Relaxed structures from a DFT study of the aqueous cleavage of the B-O bond of B(OH)2-OPO(OH)2 (a cluster model of borophosphosilicate glass) by OH⁻; 3 further explicit waters

They can include metastable forms and fragments. Learned potentials proposed many of the starting structures.

The reactants' complex (1 B, 11 H, 10 O and 1 P atoms, charge -1, singlet), relaxed in B3LYP-D4 in a continuum of water:
23
pbc="F F F"
O -0.886 -2.489 -1.107
P -0.365 -1.082 -1.054
O -1.622 -0.11 -1.18
O 0.715 -0.714 -2.031
O 0.226 -0.749 0.403
B -0.306 -0.415 1.654
O 0.031 0.783 2.209
O -1.106 -1.25 2.366
O 2.745 0.849 -1.277
O -1.03 2.452 -1.028
O -1.636 -3.603 1.179
O 1.298 2.363 0.401
H -1.392 0.872 -1.156
H 3.392 0.286 -0.828
H 1.772 3.168 0.659
H -1.304 -2.127 1.941
H 2.012 0.233 -1.559
H -0.847 2.839 -1.897
H -0.174 2.507 -0.533
H -2.591 -3.766 1.15
H -1.401 -3.253 0.274
H 0.549 1.362 1.596
H 1.918 1.843 -0.183

The products' complex (1 B, 11 H, 10 O and 1 P atoms, charge -1, singlet), relaxed in B3LYP-D4 in a continuum of water:
23
pbc="F F F"
O -1.272 -1.885 -0.587
P -1.064 -0.416 -0.829
O -1.738 0.464 0.328
O -1.91 0.001 -2.103
O 0.389 0.003 -0.968
B 1.668 -2.286 1.332
O 0.674 -3.075 0.825
O 2.556 -2.818 2.245
O 0.85 2.602 -1.475
O 1.865 -0.963 1.017
O -1.535 2.517 -2.79
O -0.105 0.607 2.445
H 0.832 3.085 -0.635
H -1.805 0.968 -2.374
H -0.014 -2.616 0.27
H 2.353 -3.738 2.468
H -2.188 3.103 -2.376
H 0.737 1.645 -1.227
H -0.438 0.127 3.219
H -1.169 0.527 1.15
H -0.684 2.691 -2.31
H 1.333 -0.628 0.241
H 0.663 0.083 2.135

An intermediate (1 B, 11 H, 10 O and 1 P atoms, charge -1, singlet), relaxed in B3LYP-D4 in a continuum of water:
23
pbc="F F F"
O 1.456 0.785 0.757
P 0.878 1.196 -0.586
O 0.207 2.538 -0.665
O 2.023 1.192 -1.7
O -0.157 0.074 -1.033
B -0.353 -1.278 -0.474
O 0.699 -2.157 -0.919
O -1.653 -1.798 -0.754
O -2.307 0.14 1.951
O -0.206 -1.125 1.1
O 3.073 -1.244 -1.81
O -2.088 2.57 0.768
H -2.328 0.275 2.911
H 2.502 0.312 -1.761
H 0.575 -3.068 -0.619
H -2.355 -1.183 -0.499
H -2.229 1.051 1.555
H 0.538 -0.441 1.214
H -1.239 2.6 0.247
H 3.753 -1.383 -1.134
H 2.253 -1.674 -1.45
H -1.031 -0.672 1.488
H -2.012 3.289 1.414

An intermediate (1 B, 11 H, 10 O and 1 P atoms, charge -1, singlet), relaxed in B3LYP-D4 in a continuum of water:
23
pbc="F F F"
O 1.553 0.94 0.927
P 0.871 1.256 -0.469
O 0.263 2.613 -0.52
O 2.01 1.175 -1.556
O -0.143 0.109 -0.706
B -0.26 -1.288 -0.071
O 0.556 -2.156 -0.916
O -1.665 -1.642 -0.023
O -3.013 0.282 1.503
O 0.269 -1.254 1.302
O 2.938 -1.246 -1.71
O -2.179 2.847 0.69
H -2.555 -0.375 0.934
H 2.444 0.257 -1.631
H 0.529 -3.069 -0.598
H -2.044 -1.703 -0.912
H -2.689 1.158 1.2
H 1.179 0.067 1.285
H -1.286 2.793 0.266
H 3.604 -1.421 -1.028
H 2.1 -1.68 -1.384
H -0.435 -1.061 1.94
H -2.046 3.398 1.476
